Relaxed structures: amorphous Zr63Hf26Ge11 oxide

A learned potential made each cell by melting and quenching, and DFT then relaxed it at 0 K.

A cell of the glass, with its volume free (Ge4Hf9O68Zr21), relaxed in r2SCAN+rVV10:
102
Lattice="10.7903 0 0 0 10.7903 0 0 0 10.7903" pbc="T T T"
Hf 6.097 10.107 0.121
Hf 10.402 5.936 0.153
O 8.69 7.051 0.184
Zr 4.697 4.862 0.492
O 0.569 4.023 0.563
Zr 1.006 10.74 0.891
O 5.8 3.103 1.087
O 3.205 6.07 1.076
O 6.419 5.842 1.164
O 3.219 3.347 1.335
O 8.247 2.466 1.359
O 4.807 9.203 1.431
O 7.545 9.3 1.49
O 10.668 1.442 1.576
O 10.022 9.699 1.624
Zr 4.311 1.676 1.657
O 9.321 5.143 1.658
Hf 8.658 0.442 1.977
O 6.372 0.714 2.11
O 0.685 6.605 2.174
O 1.608 9.171 2.184
Zr 9.989 3.348 2.283
O 2.906 0.413 2.499
Ge 3.374 9.306 2.49
Ge 2.38 6.315 2.558
Zr 7.447 6.014 2.974
Zr 6.764 2.627 3.144
Zr 6.495 9.281 3.231
O 8.841 7.478 3.276
Zr 10.632 8.23 3.32
O 8.208 4.06 3.371
O 5.746 4.447 3.382
O 3.277 7.662 3.369
O 6.027 7.403 3.494
O 9.063 1.751 3.561
O 2.603 4.943 3.596
O 4.681 2.136 3.69
O 4.58 9.849 3.837
O 7.989 10.391 3.867
O 10.726 3.707 4.154
O 10.384 9.924 4.528
Zr 4.16 4.284 4.604
Hf 3.427 0.709 4.833
O 0.761 7.574 5.088
O 7.23 2.314 5.232
O 7.565 5.645 5.161
Zr 4.499 8.086 5.248
Zr 9.01 0.584 5.334
O 1.407 0.971 5.302
Zr 8.789 3.951 5.316
O 4.786 6.081 5.413
O 2.841 9.504 5.424
O 3.06 2.739 5.614
O 6.326 8.838 5.657
Zr 1 2.965 5.757
Zr 0.927 9.715 6.084
O 4.834 0.552 6.167
O 2.268 5.041 6.337
O 9.773 2.416 6.359
O 5.246 3.643 6.435
O 10.297 4.983 6.393
Zr 6.372 5.422 6.766
O 7.58 0.225 6.88
Zr 0.85 6.405 6.857
O 10.188 0.054 6.991
Hf 6.073 1.817 6.983
O 7.927 4.112 7.279
O 4.637 8.1 7.398
O 0.267 8.307 7.48
Hf 3.287 3.767 7.691
Zr 6.668 9.022 7.691
O 1.209 3.163 7.799
O 4.455 5.417 7.871
O 2.106 10.291 7.9
O 7.038 6.906 7.961
O 4.188 2.04 8.225
Zr 9.889 3.977 8.269
O 2.312 7.179 8.521
Zr 8.985 0.551 8.559
Ge 4.033 6.941 8.583
O 8.568 9.317 8.594
O 7.03 1.793 8.796
O 5.366 10.196 8.831
O 0.122 5.616 8.88
Hf 3.52 0.343 9.073
Hf 1.238 8.858 9.168
O 9.469 2.362 9.411
O 3.053 4.204 9.711
O 6.112 4.473 9.702
O 8.67 4.77 9.866
O 10.628 10.345 9.9
Zr 7.045 6.386 10.027
O 6.83 8.478 10.003
O 4.878 6.765 10.08
Zr 7.485 3.056 10.295
O 2.071 1.532 10.447
O 2.526 9.809 10.436
O 0.122 7.884 10.528
O 8.085 0.191 10.644
Hf 9.013 8.981 10.625
O 4.69 0.786 10.744
Ge 2.027 3.255 10.785

A cell of the glass, with its volume free (Ge3Hf9O66Zr21), relaxed in r2SCAN+rVV10:
99
Lattice="10.5444 0 0 0 10.5444 0 0 0 10.5444" pbc="T T T"
O 6.326 5.364 0.049
Zr 5.109 9.568 0.003
O 1.435 5.619 0.158
O 6.609 8.003 0.339
O 9.087 10.345 0.286
O 9.225 7.687 0.803
O 1.386 8.04 0.79
O 6.589 0.049 1.025
O 1.18 0.151 1.03
O 3.876 5.627 0.993
O 8.495 2.087 1.107
O 4.065 8.107 1.089
O 0.423 3.52 1.236
O 3.891 0.367 1.318
O 4.834 3.203 1.373
Hf 10.199 5.917 1.398
Hf 10.341 1.592 1.624
Zr 7.014 3.523 1.599
Zr 5.597 6.667 1.59
Hf 2.61 4.209 1.733
O 8.245 5.336 1.695
Zr 7.992 9.332 1.988
Zr 2.469 9.379 1.96
O 1.203 5.32 2.642
O 2.706 2.401 2.719
O 7.119 7.573 2.842
O 9.711 10.227 2.797
O 6.026 5.106 2.961
Zr 4.475 1.334 3.052
O 6.323 2.083 3.162
O 8.324 3.638 3.354
O 9.745 6.651 3.369
O 1.987 7.818 3.387
O 0.325 1.953 3.547
O 4.489 9.674 3.633
O 7.243 9.938 3.725
Zr 8.024 5.675 3.773
O 4.643 7.044 3.762
O 1.98 10.278 3.763
O 3.246 4.595 3.923
Ge 4.79 5.313 4.421
Zr 0.982 6.254 4.367
Zr 6.175 8.486 4.54
Zr 0.089 0.194 4.557
Hf 7.34 2.663 4.793
Zr 2.073 2.795 4.753
Zr 3.098 8.652 4.855
O 3.874 1.699 4.994
O 5.786 3.956 5.233
O 8.794 1.281 5.299
O 0.792 4.419 5.348
O 6.961 6.65 5.262
O 8.189 4.399 5.703
O 2.255 6.877 5.831
O 0.971 1.521 5.948
O 10.101 6.729 6.018
O 4.601 5.813 6.186
O 4.721 8.404 6.16
O 1.721 9.354 6.24
O 9.728 9.831 6.344
O 7.054 9.347 6.417
O 6.575 1.536 6.452
Ge 7.999 0.3 6.586
O 3.013 3.431 6.663
Zr 9.847 4.805 6.869
Hf 6.542 5.338 6.863
Zr 4.602 2.033 7.1
Zr 2.84 5.38 7.149
Hf 0.176 8.191 7.235
O 4.544 10.516 7.353
Ge 5.78 8.823 7.671
Zr 0.223 1.203 7.795
O 5.565 3.824 7.906
O 10.102 3.122 7.957
O 0.973 5.206 8.049
O 8.221 5.374 8.042
Zr 2.863 9.588 7.994
O 6.612 7.202 8.064
O 8.632 0.835 8.187
O 2.314 1.093 8.152
O 1.877 7.677 8.461
O 0.606 9.848 8.599
O 9.46 7.878 8.795
O 3.717 5.542 8.943
O 4.445 8.345 8.868
O 6.454 10.028 9.017
O 4.427 1.886 9.259
Zr 0.528 3.967 9.702
Hf 7.94 6.618 9.67
O 0.533 1.83 9.873
Zr 4.847 3.876 9.9
Hf 7.599 1.01 10.011
O 2.992 9.83 10.004
O 9.508 5.227 10.119
Zr 2.602 1.326 10.194
O 6.73 2.795 10.167
Hf 2.857 6.959 10.166
O 2.662 3.407 10.331
Zr 10.47 9.02 10.317

A cell of the glass, with its volume free (Ge4Hf8O66Zr21), relaxed in r2SCAN+rVV10:
99
Lattice="10.8051 0 0 0 10.8051 0 0 0 10.8051" pbc="T T T"
Zr 0.921 6.086 0.022
Ge 4.952 8.054 0.208
Zr 7.655 10.611 0.206
O 5.824 0.269 0.596
Hf 0.1 9.969 0.578
Zr 4.724 1.959 0.755
Zr 8.093 7.239 0.823
O 2.582 2.525 0.939
O 6.495 2.881 0.894
O 0.904 8.059 0.859
O 9.039 9.265 1.349
O 6.979 5.495 1.356
O 9.89 6.307 1.386
O 6.297 8.167 1.433
O 3.885 7.872 1.614
O 10.735 1.169 1.743
O 1.95 5.705 1.715
O 3.847 0.616 2.146
O 8.72 3.43 2.075
O 1.449 9.998 2.208
O 8.09 0.622 2.296
O 4.587 3.738 2.348
Zr 1.908 1.202 2.416
Ge 9.336 1.904 2.507
Hf 2.017 8.052 2.536
Zr 6.742 3.917 2.626
Hf 2.923 4.513 2.997
Ge 9.944 6.628 3.164
O 8.4 7.544 3.202
Zr 5.114 7.559 3.391
Zr 8.14 9.655 3.415
O 1.726 2.956 3.503
O 6.111 5.704 3.684
O 3.298 6.497 3.744
O 0.557 7.463 3.738
O 6.017 9.323 3.769
Hf 4.6 0.022 3.919
O 5.617 1.703 3.955
O 9.964 5.157 4.044
O 3.355 9.005 4.096
O 9.838 2.035 4.231
O 9.856 9.871 4.287
O 2.579 0.729 4.394
O 7.524 3.375 4.48
O 7.644 0.153 5.139
O 3.026 4.367 5.11
Zr 9.302 3.903 5.39
Ge 6.274 5.482 5.448
Zr 9.672 0.5 5.623
Zr 2.093 2.518 5.562
O 5.214 6.921 5.638
Hf 6.595 1.973 5.659
O 7.941 5.586 5.93
Zr 3.004 6.317 5.872
Hf 2.503 9.96 5.95
O 4.387 0.103 5.99
O 0.468 3.453 6.004
O 5.558 3.952 5.955
O 0.919 0.771 6.227
O 8.47 2.125 6.611
O 1.218 6.032 6.833
O 3.258 8.174 6.807
O 0.851 9.163 6.853
O 5.52 1.951 7.448
O 9.488 4.285 7.439
O 3.978 5.707 7.55
O 5.876 9.452 7.507
O 9.323 7.769 7.595
O 9.434 10.652 7.575
O 2.661 3.099 7.652
O 6.886 7.332 7.799
Hf 4.737 3.844 7.932
O 2.709 10.737 7.895
Zr 0.635 4.325 7.958
Zr 8.408 5.947 8.046
Hf 0.56 7.603 8.096
Zr 4.93 7.56 8.075
Zr 7.832 9.203 8.084
Zr 4.758 0.179 8.197
O 6.526 4.77 8.273
Zr 0.645 10.759 8.322
O 0.21 2.115 8.589
Zr 8.834 1.818 8.737
O 7.221 0.377 8.976
O 10.451 5.938 9.049
O 0.085 9.145 9.441
O 1.943 7.042 9.452
O 4.537 9.08 9.641
O 3.963 1.337 9.734
O 8.151 3.279 9.725
Zr 2.122 2.271 9.788
O 4.738 3.716 9.943
O 1.387 4.194 9.89
O 8.046 6.104 10.013
O 5.22 6.626 10.023
O 7.726 8.766 10.038
O 1.352 0.439 10.297
O 9.44 0.543 10.316
Zr 6.635 4.52 10.338

A cell of the glass, with its volume free (Ge4Hf9O68Zr21), relaxed in r2SCAN+rVV10:
102
Lattice="10.8713 0 0 0 10.8713 0 0 0 10.8713" pbc="T T T"
O 4.746 0.152 0.011
O 8.081 8.473 0.071
O 2.915 2.281 0.159
Zr 5.134 2.402 0.178
Hf 2.555 4.606 0.346
Zr 6.6 10.264 0.282
Hf 9.559 9.749 0.557
O 8.754 2.931 0.678
Zr 2.933 0.21 0.814
O 2.445 6.48 0.817
O 6.633 1.236 1.165
O 0.99 3.583 1.299
O 9.205 6.438 1.276
O 5.688 8.682 1.284
O 2.45 9.216 1.268
Zr 10.059 4.439 1.394
O 5.116 6.196 1.401
Zr 6.993 7.012 1.423
O 6.064 3.685 1.467
Zr 3.739 7.676 1.813
O 10.765 8.902 1.898
O 8.125 10.243 1.915
O 1.376 0.65 2.215
O 3.391 4.024 2.155
O 3.931 1.369 2.384
Hf 7.468 2.581 2.442
Zr 2.118 2.511 2.77
O 0.118 5.433 3.023
O 6.907 5.666 3.045
Hf 10.087 7.276 3.014
O 8.066 7.904 3.035
O 9.004 3.759 3.055
Hf 1.39 9.646 3.127
Zr 4.987 4.859 3.15
O 3.686 6.605 3.523
O 3.318 9.249 3.54
O 5.876 2.981 3.788
O 5.671 10.549 3.836
Zr 7.586 9.742 3.904
O 7.938 1.126 4.009
O 1.011 7.797 3.977
O 0.586 2.811 4.133
O 9.785 9.513 4.208
Zr 4.839 1.403 4.358
O 5.989 8.17 4.416
O 9.237 6.285 4.609
O 2.921 1.906 4.679
Zr 10.173 4.301 4.734
Hf 7.146 6.552 4.835
O 3.079 4.58 4.899
O 1.257 10.673 4.965
Zr 2.243 6.479 5.087
Hf 4.504 9.23 5.146
O 5.645 5.24 5.322
O 8.44 3.236 5.524
Ge 10.58 10.143 5.609
Ge 8.316 1.408 5.77
O 8.095 8.226 5.768
Zr 1.279 1.889 5.943
O 0.434 5.905 5.872
O 10.025 0.897 6.045
O 3.022 8.126 6.05
O 7.526 10.594 6.064
O 4.689 0.106 6.219
O 5.499 2.676 6.461
O 0.006 3.442 6.563
Zr 4.058 4.222 6.586
O 8.074 5.729 6.608
Hf 9.663 7.086 6.574
O 5.312 8.26 7.038
O 10.678 9.008 6.953
Zr 7.296 3.956 7.127
O 2.541 2.906 7.192
O 3.179 5.974 7.19
O 7.756 1.797 7.484
Zr 7.128 9.047 7.451
O 1.355 0.562 7.621
Ge 3.787 7.556 7.788
Zr 5.618 1.111 7.875
O 5.663 4.871 8.039
O 10.459 6.376 8.276
O 8.384 7.803 8.282
Zr 10.848 4.343 8.432
O 8.718 4.022 8.558
O 2.634 8.625 8.597
Zr 1.041 9.669 8.7
O 4.058 1.66 8.87
O 6.467 10.306 8.901
Hf 2.039 2.003 9.089
O 10.709 2.372 9.216
O 1.784 4.094 9.375
O 4.622 7.099 9.353
O 6.512 2.343 9.531
Ge 5.519 5.622 9.645
Zr 8.684 2.206 9.671
Zr 9.268 6.887 9.921
O 10.535 8.66 9.932
O 1.559 0.168 10.123
O 8.733 0.258 10.245
O 4.454 4.382 10.343
O 7.113 6.029 10.346
O 10.294 5.122 10.354

A cell of the glass, with its volume free (Ge3Hf9O66Zr21), relaxed in r2SCAN+rVV10:
99
Lattice="10.7191 0 0 0 10.7191 0 0 0 10.7191" pbc="T T T"
O 2.697 5.515 0.101
Zr 8.679 0.55 0.19
Zr 9.571 4.868 0.196
O 2.488 8.259 0.184
O 9.801 9.459 0.262
O 4.895 10.142 0.722
O 6.431 4.312 0.835
Zr 2.793 10.092 1.137
O 0.213 3.657 1.222
O 7.442 9.929 1.184
Ge 0.311 1.929 1.264
O 5.083 7.136 1.268
Zr 8.81 7.955 1.372
Zr 2.998 6.793 1.558
O 3.974 2.873 1.67
O 1.692 1.113 1.927
O 8.821 5.727 1.896
O 9.524 1.305 2.072
Hf 5.964 10.666 2.512
Zr 5.736 3.626 2.609
O 10.346 8.224 2.628
O 3.833 0.153 2.671
O 6.762 1.87 2.741
O 2.547 8.641 2.695
O 4.296 5.421 2.763
O 7.648 7.593 3.106
O 1.925 6.113 3.152
Hf 5.647 6.965 3.335
O 5.357 8.96 3.404
Zr 3.228 1.861 3.609
O 6.636 5.118 3.657
O 7.69 10.302 3.706
O 10.466 5.338 4.044
Zr 8.526 5.736 4.037
Zr 8.751 1.286 4.081
O 1.95 3.405 4.092
Zr 0.637 7.417 4.061
O 4.477 3.304 4.269
Zr 3.515 9.478 4.39
Zr 3.221 5.037 4.479
O 4.975 0.57 4.56
O 8.823 3.433 4.578
O 3.96 7.18 4.647
O 2.386 0.504 4.868
O 10.626 1.64 4.895
O 9.46 7.406 5.027
Zr 7.997 8.761 4.969
Zr 0.235 3.718 5.101
O 1.458 8.869 5.225
O 6.577 7.314 5.321
O 9.456 10.34 5.6
O 7.34 1.559 5.7
O 1.546 5.374 5.939
O 4.534 5.197 6.123
Hf 0.878 10.686 6.135
O 4.645 9.245 6.164
Zr 5.616 0.413 6.427
O 8.048 5.165 6.351
Hf 4.883 7.259 6.527
Hf 8.249 3.115 6.601
O 7.279 9.801 6.722
O 4.207 1.97 6.864
O 10.217 3.671 7.012
Ge 8.787 10.564 7.415
O 1.266 1.624 7.452
O 2.435 10.093 7.471
Zr 4.658 3.825 7.576
O 3.225 6.99 7.709
O 9.069 1.576 7.801
O 6.666 3.278 7.829
Ge 7.867 6.091 7.828
O 8.938 7.432 7.787
O 10.432 9.918 7.824
Zr 1.549 5.716 7.941
O 6.201 6.632 7.955
O 2.786 4.205 8.24
O 5.085 0.006 8.422
Hf 3.074 1.146 8.473
O 1.029 7.636 8.693
Hf 0.099 2.611 8.794
Hf 2.816 8.657 8.895
O 8.184 10.091 9.106
Zr 9.931 8.417 9.226
O 0.222 4.641 9.255
O 4.549 2.408 9.43
O 7.83 5.278 9.437
O 4.826 8.229 9.407
O 5.051 4.745 9.472
O 1.948 2.426 9.833
Zr 6.706 3.175 9.916
Hf 6.128 9.798 9.914
O 2.681 10.532 9.915
O 8.792 2.991 10.187
Zr 5.865 6.556 10.166
O 6.806 1.192 10.376
O 10.605 1.208 10.379
O 7.322 7.895 10.386
Zr 3.355 3.644 10.561
O 9.88 6.879 10.607

A cell of the glass, with its volume free (Ge4Hf8O66Zr21), relaxed in r2SCAN+rVV10:
99
Lattice="10.7696 0 0 0 10.7696 0 0 0 10.7696" pbc="T T T"
O 0.925 3.849 0.003
Zr 2.692 5.047 0.36
Zr 8.463 6.229 0.533
O 6.55 2.837 0.563
Hf 8.258 9.457 0.629
O 2.253 7.076 0.666
O 7.742 0.679 0.765
O 4.184 9.254 1.181
O 3.808 3.522 1.278
Zr 3.69 1.546 1.422
O 9.777 2.27 1.372
Zr 5.779 4.576 1.422
O 10.175 9.899 1.375
Ge 0.134 3.785 1.615
O 4.211 5.903 1.577
Hf 0.389 0.813 1.833
O 9.021 7.817 1.825
O 9.547 4.879 2.013
O 6.831 9.078 2.004
O 2.329 0.3 2.235
O 5.37 1.136 2.248
O 1.502 5.015 2.171
O 7.225 5.982 2.249
Zr 7.83 2.061 2.285
Zr 3.449 7.696 2.346
O 1.168 2.622 2.611
O 6.748 3.652 3.065
Hf 5.569 10.143 3.135
O 1.563 8.103 3.279
Hf 10.356 8.534 3.254
O 5.23 7.503 3.361
O 7.586 0.548 3.467
Hf 7.393 7.741 3.475
Zr 2.489 4.128 3.733
O 3.419 2.193 3.798
Zr 8.377 4.839 3.787
O 0.321 10.551 3.847
O 9.184 2.907 3.86
O 3.784 9.733 4.008
O 3.068 6.285 4.105
O 9.271 6.78 4.054
O 8.794 9.259 4.249
Zr 2.319 0.4 4.297
O 4.508 4.329 4.64
O 6.406 9.069 4.782
O 5.638 0.564 4.942
O 6.996 6.198 4.921
O 1.105 3.943 5.057
Hf 4.956 6.293 5.098
Zr 4.945 2.479 5.435
Zr 2.058 7.619 5.396
Zr 7.639 10.687 5.441
Hf 10.208 2.883 5.589
O 0.026 8.087 5.583
O 9.179 4.741 5.656
O 9.371 0.962 5.803
O 1.083 1.426 5.84
O 3.557 0.925 5.926
O 1.997 9.684 5.861
O 4.069 7.939 6.004
Hf 10.703 10.206 6.097
O 6.938 2.441 6.179
Zr 4.575 9.878 6.234
Zr 9.135 6.761 6.295
O 2.147 6.115 6.669
O 8.945 9.355 6.893
O 3.914 2.969 7.128
O 4.876 5.648 7.063
O 6.39 10.15 7.136
Zr 2.358 1.402 7.504
O 9.486 3.045 7.634
O 7.512 7.169 7.565
Ge 7.663 2.948 7.717
O 10.242 6.018 7.69
Zr 3.111 4.792 7.771
O 0.668 0.046 7.937
O 1.584 3.259 8.131
O 3.728 10.607 8.127
O 7.107 4.492 8.171
Zr 7.551 9.065 8.415
Zr 6.032 6.075 8.705
O 7.223 1.664 8.815
Zr 10.652 4.433 8.83
O 5.291 8.069 8.945
O 1.654 5.782 9.273
O 4.125 5.081 9.546
O 2.252 8.933 9.469
O 9.065 10.09 9.546
Zr 0.283 10.056 9.735
Zr 4.38 9.591 9.847
Ge 1.47 7.431 9.907
O 6.437 10.141 9.974
O 9.322 4.912 10.134
O 10.619 7.975 10.052
O 7.837 7.852 10.201
O 4.624 1.035 10.42
Ge 6.48 1.254 10.352
O 6.61 5.548 10.641
O 1.164 0.754 10.747
